Relaxed point defects in TeSe2 (C2)

Each is one defect in a periodic cell, named by the atoms that it adds and removes. Nearby atoms may have rearranged, and its site needn't be the most stable one. Unless it was free, the lattice is the bulk crystal's, which may come from another functional.

One interstitial H atom (HSe32Te16, charge +1), loosely relaxed in r2SCAN+rVV10:
49
Lattice="-7.5994 -8.5142 -0.1137 7.5994 -8.5142 0.1137 -7.5523 0 10.5768" pbc="T T T"
Te 0.081 -7.425 0.02
Te -3.765 -5.334 -0.049
Te 3.83 -9.552 0.057
Se -6.643 -9.18 1.673
Se -2.791 -6.984 1.726
Se -2.825 -2.712 1.729
Se 0.541 -13.429 1.816
Se -2.868 -11.189 1.755
Se 0.914 -4.867 1.814
Se 0.928 -9.09 1.859
Se 4.707 -6.957 1.882
H 1.469 -12.475 2.528
Se -8.408 -9.117 3.365
Se -4.557 -6.922 3.419
Se -4.523 -2.648 3.444
Se -4.633 -11.175 3.452
Se -0.851 -9.021 3.527
Se -0.859 -4.819 3.504
Se 2.963 -6.883 3.558
Se -1.268 -13.336 3.732
Te -7.557 -11.695 5.208
Te -7.532 -7.499 5.208
Te -3.778 -13.779 5.327
Te -3.759 -9.541 5.297
Te -3.701 -5.321 5.282
Te -3.707 -1.003 5.31
Te -0.081 -11.757 5.403
Te 0.069 -7.439 5.369
Se -6.521 -9.116 6.998
Se -10.469 -6.995 6.995
Se -6.697 -4.892 7.042
Se -6.707 -13.323 7.076
Se 0.986 -9.13 7.137
Se -2.822 -6.966 7.118
Se -2.8 -2.681 7.087
Se -2.958 -11.237 7.156
Se -8.462 -13.228 8.747
Se -8.294 -9.118 8.735
Se -12.232 -6.905 8.674
Se -8.437 -4.883 8.737
Se -4.705 -11.152 8.83
Se -0.824 -9.148 8.795
Se -4.603 -6.891 8.793
Se -4.572 -2.682 8.771
Te -7.536 -16.12 10.515
Te -7.648 -11.493 10.497
Te -11.314 -9.561 10.49
Te -3.724 -5.275 10.629
Te -7.533 -3.241 10.551

One interstitial H atom (HSe32Te16, charge -1), loosely relaxed in r2SCAN+rVV10:
49
Lattice="-7.5994 -8.5142 -0.1137 7.5994 -8.5142 0.1137 -7.5523 0 10.5768" pbc="T T T"
Te -3.75 -9.565 -0.056
Te 0.039 -15.789 0.018
Te -0.064 -11.735 0.026
Te 0.095 -7.389 0.015
Te 3.799 -9.542 0.067
Te 3.723 -5.289 0.096
Se 1.229 -13.411 1.415
Se -6.641 -8.968 1.678
Se -2.651 -6.904 1.67
Se -2.838 -2.669 1.745
Se -2.908 -11.254 1.768
Se 0.904 -9.094 1.824
Se 0.919 -4.773 1.816
Se 4.614 -6.891 1.929
Se -4.74 -11.133 3.443
Se -8.392 -8.955 3.371
Se -4.561 -6.84 3.376
Se -4.664 -2.722 3.405
Se -0.905 -9.082 3.503
Se -0.882 -4.718 3.519
Se 2.732 -6.964 3.61
Se -0.882 -13.335 3.657
H -2.167 -13.473 4.477
Te -7.523 -7.309 5.203
Te -3.809 -1.066 5.244
Te -7.617 -11.634 5.258
Te -3.822 -9.538 5.274
Te -3.737 -5.311 5.26
Te -4.19 -13.893 5.385
Te 0.091 -11.681 5.396
Te -0.085 -7.452 5.351
Se -10.504 -6.944 6.947
Se -6.666 -9.035 7.038
Se -6.538 -4.807 7.031
Se -6.878 -13.349 7.104
Se -3 -11.219 7.11
Se -2.891 -6.977 7.101
Se -2.849 -2.644 7.081
Se 0.883 -9.019 7.2
Se -8.414 -8.925 8.71
Se -12.124 -6.871 8.74
Se -8.647 -13.264 8.776
Se -4.708 -11.151 8.825
Se -4.681 -6.924 8.818
Se -8.363 -4.789 8.764
Se -4.629 -2.619 8.786
Se -0.876 -9.024 8.888
Te -10.986 -5.252 10.466
Te -7.507 -3.113 10.57

One interstitial H atom (HSe32Te16, atomic moments summing to 0.6 μB), loosely relaxed in r2SCAN+rVV10:
49
Lattice="-7.5994 -8.5142 -0.1137 7.5994 -8.5142 0.1137 -7.5523 0 10.5768" pbc="T T T"
Te -3.767 -9.567 -0.041
Te 0.017 -7.383 0.01
Te 3.794 -9.541 0.064
Te 3.736 -5.278 0.098
Se 1.296 -13.332 1.406
Se -6.646 -9.022 1.676
Se -2.861 -2.677 1.75
Se -2.928 -11.241 1.793
Se 0.874 -9.077 1.826
Se -2.775 -6.929 1.755
Se 0.901 -4.785 1.826
Se 4.594 -6.907 1.948
Se -8.4 -8.982 3.373
Se -4.602 -6.854 3.419
Se -4.65 -2.685 3.424
Se -4.723 -11.132 3.457
Se -0.892 -9.047 3.506
Se -0.876 -4.727 3.515
Se -0.799 -13.347 3.615
Se 2.759 -6.945 3.587
H -2.155 -13.504 4.327
Te -7.599 -11.621 5.247
Te -7.529 -7.352 5.214
Te -3.808 -9.539 5.3
Te -3.743 -5.281 5.298
Te -3.785 -1.049 5.264
Te -4.108 -13.838 5.369
Te 0.07 -11.69 5.395
Te -0.038 -7.417 5.355
Se -10.514 -6.917 6.963
Se -6.827 -13.33 7.094
Se -2.951 -11.233 7.104
Se -6.693 -9.059 7.062
Se -2.9 -6.959 7.128
Se -6.585 -4.811 7.055
Se -2.842 -2.655 7.091
Se 0.919 -9.028 7.175
Se -8.461 -8.95 8.717
Se -12.173 -6.896 8.721
Se -8.576 -13.26 8.762
Se -4.678 -11.156 8.812
Se -4.678 -6.904 8.818
Se -8.384 -4.771 8.753
Se -4.617 -2.628 8.788
Se -0.862 -9.035 8.858
Te -11.131 -5.26 10.494
Te -7.529 -15.894 10.552
Te -7.523 -11.686 10.554
Te -7.52 -3.127 10.574
